Relaxed surfaces of LiHf2S4 (Fd-3m)

Miller indices refer to the conventional cell with roughly a = 10.5 Å. A slab's termination, or an adsorbate's site, needn't be the most stable one. Unless it was free, the lattice is the bulk crystal's, which may come from another functional.

A (100) slab (16 Hf, 8 Li and 32 S atoms), relaxed in r2SCAN+rVV10 with the first 26 atoms held:
56
Lattice="7.3911 0 0 0 14.7823 0 0 0 25.4527" pbc="T T F"
Hf 0 0 11.42
S 1.765 1.848 11.361
S 5.626 1.848 11.361
Hf 0 3.696 11.42
Hf 0 7.391 11.42
S 1.765 9.239 11.361
S 5.626 9.239 11.361
Hf 0 11.087 11.42
S 1.765 5.543 11.478
S 5.626 5.543 11.478
S 1.765 12.934 11.478
S 5.626 12.934 11.478
Li 3.696 1.848 12.726
Li 3.696 9.239 12.726
S 0 3.778 13.975
Hf 1.848 5.543 14.033
Hf 5.543 5.543 14.033
S 0 7.309 13.975
S 0 11.169 13.975
Hf 1.848 12.934 14.033
Hf 5.543 12.934 14.033
S 0 14.7 13.975
S 3.696 3.778 14.091
S 3.696 7.309 14.091
S 3.696 11.169 14.091
S 3.696 14.7 14.091
S 3.697 0.091 8.526
S 3.697 3.453 8.492
S 3.696 7.627 8.492
S 3.696 10.991 8.526
S 0.001 0.044 8.783
S 0.001 3.506 8.797
S 0 7.573 8.802
S 0 11.034 8.785
Hf 1.896 1.821 8.971
Hf 5.497 1.821 8.97
Hf 1.897 9.26 8.972
Hf 5.496 9.26 8.972
Li 2.115 12.933 9.023
Li 5.279 12.933 9.024
Li 3.696 5.541 9.791
Li 0 1.844 15.62
Hf 3.695 0.059 16.487
Hf 3.695 3.643 16.489
Hf 3.695 7.446 16.476
Li 0 7.585 16.459
Li 0 10.896 16.455
Hf 3.695 11.032 16.475
S 1.963 5.576 16.662
S 5.427 5.576 16.662
S 1.964 12.903 16.659
S 5.426 12.904 16.659
S 2.036 1.85 16.941
S 5.355 1.85 16.941
S 1.983 9.24 16.943
S 5.407 9.24 16.943

A (100) slab (8 Hf, 4 Li and 16 S atoms), relaxed in r2SCAN+rVV10 with the first 14 atoms held:
28
Lattice="7.3911 0 0 0 7.3911 0 0 0 24.2044" pbc="T T F"
Li 1.848 3.696 10.113
Hf 0 0 11.42
Hf 3.696 0 11.42
S 5.543 1.765 11.361
S 5.543 5.626 11.361
S 1.848 1.765 11.478
S 1.848 5.626 11.478
Li 5.543 3.696 12.726
S 0.083 0 13.975
S 3.613 0 13.975
Hf 1.848 1.848 14.033
Hf 1.848 5.543 14.033
S 0.083 3.696 14.091
S 3.613 3.696 14.091
Li 1.848 0 7.797
S 3.831 3.696 8.51
S 7.256 3.696 8.51
S 3.882 0 8.752
S 7.205 0 8.752
Hf 5.543 1.965 8.984
Hf 5.543 5.426 8.984
Li 5.543 0 15.664
Hf 3.749 3.696 16.493
Hf 7.338 3.696 16.493
S 1.848 1.983 16.627
S 1.848 5.409 16.627
S 5.543 2.034 16.954
S 5.543 5.357 16.954

A (311) slab (16 Hf, 8 Li and 32 S atoms), relaxed in r2SCAN+rVV10 with the first 19 atoms held:
56
Lattice="7.3911 0 0 -3.6956 12.2568 0 0 0 27.6064" pbc="T T F"
Li 5.543 0.557 11.886
S -1.848 10.536 12.192
S 0.083 4.432 12.333
S 3.613 4.432 12.333
S 1.848 10.486 12.298
Hf 1.848 6.128 13.068
S 1.848 1.771 13.838
S 0.083 7.825 13.803
S 3.613 7.825 13.803
S 5.543 1.721 13.944
Li -1.848 11.7 14.25
Hf 0 3.343 14.644
Hf 3.696 3.343 14.644
Hf 1.848 9.471 14.644
Li -1.848 7.243 15.038
S 1.848 4.964 15.344
S 5.543 4.915 15.449
S 0.083 11.118 15.485
S 3.613 11.118 15.485
S 4.361 6.973 7.137
S 5.563 0.825 7.377
S 1.862 0.645 7.663
Li 1.765 10.809 7.901
Hf -0.043 2.083 8.593
Hf 3.772 2.068 8.581
Li 2.906 6.003 8.745
Hf -2.111 8.37 8.693
S 5.551 3.785 8.866
S -0.132 9.859 9.042
S 1.872 3.744 9.081
S 3.645 10.09 9.223
Hf -1.829 11.608 9.901
S 1.844 7.252 10.746
S 0.12 1.066 10.767
S 3.605 1.061 10.761
S -1.865 7.265 10.841
Li 5.567 4.845 10.959
Hf 0.037 8.898 11.497
Hf 3.651 8.905 11.535
Hf 1.847 2.836 11.573
Hf 5.478 0.599 16.234
S -0.056 2.182 16.953
S 3.758 2.304 17.031
S 1.89 8.471 17.039
S -1.868 8.434 17.055
Hf 5.629 3.904 17.616
Li 2.314 6.048 17.575
Hf 3.652 10.199 17.661
Hf -0.01 10.034 17.976
Li 1.849 1.387 18.125
S 0.242 5.186 18.485
S 1.839 11.66 18.55
S -1.925 11.42 18.789
Hf -1.263 6.948 18.904
S 4.223 5.439 19.066
S -0.126 8.677 20.071

A (310) slab (28 Hf, 14 Li and 56 S atoms), relaxed in r2SCAN+rVV10:
98
Lattice="10.4527 0 0 0 16.5271 0 0 0 26.6428" pbc="T T F"
S 2.952 7.03 7.275
S 7.423 6.56 7.468
S 0.56 0.734 7.768
Hf 5.235 7.157 8.137
Li 1.648 5.36 8.385
S 5.024 9.51 8.38
S 5 0.877 8.496
S 0.011 9.181 8.476
Hf 2.491 9.109 8.694
Hf 2.528 1.103 8.864
S 7.9 11.741 9.04
S 7.679 3.274 9.079
S 2.409 11.563 9.256
Li 4.825 11.803 9.297
Li 9.422 1.468 9.432
S 2.774 3.452 9.373
Hf 10.339 11.507 9.543
Hf 5.317 3.104 9.622
Hf 7.855 5.645 9.769
S 10.244 13.973 9.767
S 10.38 5.728 10.017
Li 6.78 9.915 9.976
S 5.269 5.654 10.057
S 5.297 14.018 10.069
Hf 7.855 13.863 10.332
S 7.838 8.048 10.835
Hf 10.349 8.113 10.841
S 7.768 16.374 10.845
S 2.494 8.336 10.947
Hf 5.229 16.358 10.909
S 2.641 0.057 11.037
Li 1.052 14.869 11.52
S 10.385 2.43 11.624
S 5.197 10.751 11.631
Li 3.937 6.651 11.723
S 0.023 10.583 11.749
S 5.106 2.296 11.85
Hf 2.421 2.569 11.907
Hf 2.675 10.83 11.851
S 7.872 5.006 12.333
S 2.496 5.007 12.436
Hf 0 4.788 12.55
S 2.537 13.251 12.463
Hf 5.032 13.08 12.591
S 7.693 13.291 12.656
S 10.375 7.318 13.22
Li 6.656 3.305 13.321
Hf 7.849 7.321 13.256
Li 9.093 11.569 13.321
S 5.282 15.598 13.278
S 5.282 7.54 13.365
Hf 7.849 15.817 13.387
S 10.375 15.82 13.423
S 7.693 9.847 13.987
Hf 0 1.823 14.093
Hf 5.032 10.058 14.052
S 2.496 1.604 14.207
S 2.537 9.887 14.18
S 7.872 1.604 14.31
Hf 2.421 4.042 14.736
S 5.106 4.315 14.793
Hf 2.675 12.308 14.792
S 0.023 12.555 14.893
Li 3.937 16.487 14.92
S 10.385 4.181 15.019
S 5.197 12.387 15.012
Li 1.052 8.269 15.122
S 2.641 6.554 15.606
Hf 5.229 6.779 15.733
S 2.494 14.802 15.695
S 7.768 6.764 15.797
Hf 10.349 15.025 15.802
S 7.838 15.09 15.808
Hf 7.855 9.275 16.311
S 10.38 0.883 16.626
S 5.269 0.956 16.585
S 5.297 9.12 16.574
Li 6.78 13.223 16.667
Hf 7.855 0.966 16.873
S 10.244 9.165 16.876
Hf 5.317 3.507 17.021
Hf 10.339 11.631 17.1
Li 9.422 5.142 17.211
S 2.774 3.159 17.27
Li 4.825 11.335 17.346
S 2.409 11.575 17.386
S 7.679 3.337 17.564
S 7.9 11.397 17.603
Hf 2.528 5.508 17.779
Hf 2.491 14.029 17.949
S 5 5.734 18.147
S 0.011 13.957 18.167
Li 1.648 1.251 18.258
S 5.024 13.628 18.263
Hf 5.235 15.981 18.506
S 0.56 5.877 18.875
S 7.423 0.05 19.175
S 2.952 16.108 19.368

A (100) slab (16 Hf, 8 Li and 32 S atoms), relaxed in r2SCAN+rVV10 with the first 16 atoms held:
56
Lattice="7.3911 0 0 0 14.7823 0 0 0 25.5694" pbc="T T F"
Li 0 5.543 11.478
Li 0 12.934 11.478
S 3.696 0.083 12.726
S 3.696 3.613 12.726
S 3.696 7.474 12.726
S 3.696 11.004 12.726
S 0 0.083 12.843
Hf 1.848 1.848 12.785
Hf 5.543 1.848 12.785
S 0 3.613 12.843
S 0 7.474 12.843
Hf 1.848 9.239 12.785
Hf 5.543 9.239 12.785
S 0 11.004 12.843
Li 3.696 5.543 14.091
Li 3.696 12.934 14.091
S 0 3.898 7.326
S 0 7.189 7.326
S 3.696 3.837 7.619
S 3.696 7.249 7.619
Hf 1.81 5.543 7.877
Hf 5.581 5.543 7.877
Li 0 2.089 8.791
Li 0 8.997 8.791
S 1.983 12.934 9.921
S 5.408 12.934 9.921
S 1.916 1.75 10.188
S 5.475 1.75 10.188
Hf 3.696 3.529 10.205
Hf 3.696 7.558 10.205
S 1.916 9.337 10.188
S 5.475 9.337 10.188
S 1.984 5.543 10.27
S 5.407 5.543 10.27
Hf 3.696 11.203 10.348
Hf 3.696 14.666 10.348
Hf 0 11.203 15.222
Hf 0 14.666 15.222
S 1.712 5.543 15.3
S 5.679 5.543 15.3
S 1.78 1.75 15.381
S 5.611 1.75 15.381
Hf 0 3.529 15.365
Hf 0 7.558 15.365
S 1.78 9.337 15.381
S 5.611 9.337 15.381
S 1.712 12.934 15.648
S 5.679 12.934 15.648
Li 3.696 2.089 16.778
Li 3.696 8.997 16.778
Hf 1.886 5.543 17.693
Hf 5.506 5.543 17.693
S 0 3.837 17.95
S 0 7.249 17.95
S 3.696 3.898 18.243
S 3.696 7.189 18.243
